Relaxed crystal structures

Ni3Al7 (Im-3m), relaxed in PBE:
{"group": "Im-3m", "cell": {"a": 8.39}, "sites": [["Ni", "12e", 0.3488, 0, 0], ["Al", "12d", 0.25, 0, 0.5], ["Al", "16f", 0.16, 0.16, 0.16]]}

La6NiAl2 (Immm), relaxed in r2SCAN:
{"group": "Immm", "cell": {"a": 9.466, "b": 10.535, "c": 11.036}, "sites": [["La", "8n", 0.2921, 0.1812, 0], ["La", "8m", 0.3027, 0, 0.3035], ["La", "8l", 0, 0.1907, 0.2316], ["Ni", "4j", 0.5, 0, 0.114], ["Al", "4g", 0, 0.3669, 0], ["Al", "2a", 0, 0, 0], ["Al", "2c", 0.5, 0.5, 0]]}

La13Ni2Al4 (Immm), relaxed in r2SCAN:
{"group": "Immm", "cell": {"a": 10.117, "b": 10.866, "c": 11.032}, "sites": [["La", "8n", 0.3179, 0.2223, 0], ["La", "8m", 0.3196, 0, 0.2767], ["La", "8l", 0, 0.1878, 0.2046], ["La", "2c", 0.5, 0.5, 0], ["Ni", "4j", 0.5, 0, 0.1041], ["Al", "4g", 0, 0.3802, 0], ["Al", "4e", 0.1286, 0, 0]]}

La4Mg2NiAl3 (Immm), relaxed in r2SCAN:
{"group": "Immm", "cell": {"a": 10.988, "b": 11.349, "c": 8.706}, "sites": [["La", "8l", 0, 0.1625, 0.222], ["La", "8m", 0.3149, 0, 0.2266], ["Mg", "8n", 0.2551, 0.2626, 0], ["Ni", "4e", 0.1206, 0, 0], ["Al", "4f", 0.3812, 0.5, 0], ["Al", "4g", 0, 0.3878, 0], ["Al", "4h", 0, 0.3615, 0.5]]}

La2MgAl2 (P4/mbm), no spin, relaxed in r2SCAN:
{"group": "P4/mbm", "cell": {"a": 7.633, "c": 4.859}, "sites": [["La", "4h", 0.1716, 0.6716, 0.5], ["Al", "4g", 0.3744, 0.8744, 0], ["Mg", "2a", 0, 0, 0]]}

Y6NiAl2 (Immm), relaxed in PBE:
{"group": "Immm", "cell": {"a": 9.38, "b": 9.625, "c": 10.569}, "sites": [["Y", "8n", 0.2894, 0.1844, 0], ["Y", "8m", 0.3073, 0, 0.3076], ["Y", "8l", 0, 0.191, 0.2415], ["Ni", "4j", 0.5, 0, 0.1131], ["Al", "4g", 0, 0.3506, 0], ["Al", "2a", 0, 0, 0], ["Al", "2c", 0.5, 0.5, 0]]}

La2Y4NiAl2 (Immm), relaxed in r2SCAN:
{"group": "Immm", "cell": {"a": 9.413, "b": 9.892, "c": 10.806}, "sites": [["Y", "8n", 0.2864, 0.1783, 0], ["Y", "8m", 0.3081, 0, 0.3087], ["La", "8l", 0, 0.1932, 0.2451], ["Ni", "4j", 0.5, 0, 0.1069], ["Al", "4g", 0, 0.3567, 0], ["Al", "2a", 0, 0, 0], ["Al", "2c", 0.5, 0.5, 0]]}

La2Y4NiAl2 (Immm), relaxed in r2SCAN:
{"group": "Immm", "cell": {"a": 9.592, "b": 9.753, "c": 10.859}, "sites": [["La", "8n", 0.2972, 0.1861, 0], ["Y", "8m", 0.3132, 0, 0.3067], ["Y", "8l", 0, 0.1884, 0.234], ["Ni", "4j", 0.5, 0, 0.1212], ["Al", "4g", 0, 0.3561, 0], ["Al", "2a", 0, 0, 0], ["Al", "2c", 0.5, 0.5, 0]]}

Gd6NiAl2 (Immm), relaxed in r2SCAN:
{"group": "Immm", "cell": {"a": 9.382, "b": 9.63, "c": 10.765}, "sites": [["Gd", "8n", 0.2956, 0.1838, 0], ["Gd", "8m", 0.3074, 0, 0.3085], ["Gd", "8l", 0, 0.1869, 0.2426], ["Ni", "4j", 0.5, 0, 0.1174], ["Al", "4g", 0, 0.3466, 0], ["Al", "2a", 0, 0, 0], ["Al", "2c", 0.5, 0.5, 0]]}

Ca6NiAl2 (Immm), relaxed in r2SCAN:
{"group": "Immm", "cell": {"a": 9.924, "b": 9.999, "c": 10.932}, "sites": [["Ca", "8n", 0.2932, 0.1769, 0], ["Ca", "8m", 0.3161, 0, 0.3249], ["Ca", "8l", 0, 0.1852, 0.2534], ["Ni", "4j", 0.5, 0, 0.1064], ["Al", "4g", 0, 0.3119, 0], ["Al", "2a", 0, 0, 0], ["Al", "2c", 0.5, 0.5, 0]]}

La6NiAl2 (Immm), no spin, relaxed in r2SCAN:
{"group": "Immm", "cell": {"a": 9.467, "b": 10.536, "c": 11.037}, "sites": [["La", "8n", 0.2921, 0.1812, 0], ["La", "8m", 0.3028, 0, 0.3036], ["La", "8l", 0, 0.1906, 0.2316], ["Ni", "4j", 0.5, 0, 0.114], ["Al", "4g", 0, 0.3669, 0], ["Al", "2a", 0, 0, 0], ["Al", "2c", 0.5, 0.5, 0]]}

Y6NiAl2 (Cm), relaxed in r2SCAN:
{"group": "Im", "cell": {"a": 10.266, "b": 9.637, "c": 9.686, "beta": 90.67}, "sites": [["Y", "4b", 0.992, 0.2878, 0.186], ["Y", "4b", 0.9972, 0.2615, 0.8213], ["Y", "4b", 0.3275, 0.299, -0.0001], ["Y", "4b", 0.682, 0.3089, 0.0005], ["Y", "2a", 0.2577, 0, 0.1979], ["Y", "2a", 0.7395, 0, 0.1919], ["Y", "2a", 0.2245, 0, 0.802], ["Y", "2a", 0.768, 0, 0.8032], ["Ni", "2a", 0.3768, 0, 0.5167], ["Al", "2a", 0.6092, 0, 0.4889], ["Al", "2a", -0.001, 0, 0.3373], ["Ni", "2a", -0.0049, 0, 0.6464], ["Al", "2a", -0.0011, 0, 0.0229], ["Al", "2a", 0.496, 0, -0.0131]]}

Y6NiAl2 (Fm-3m), relaxed in r2SCAN:
{"group": "Fm-3m", "cell": {"a": 9.985}, "sites": [["Y", "24e", 0.2541, 0, 0], ["Ni", "4a", 0, 0, 0], ["Al", "8c", 0.25, 0.25, 0.25]]}
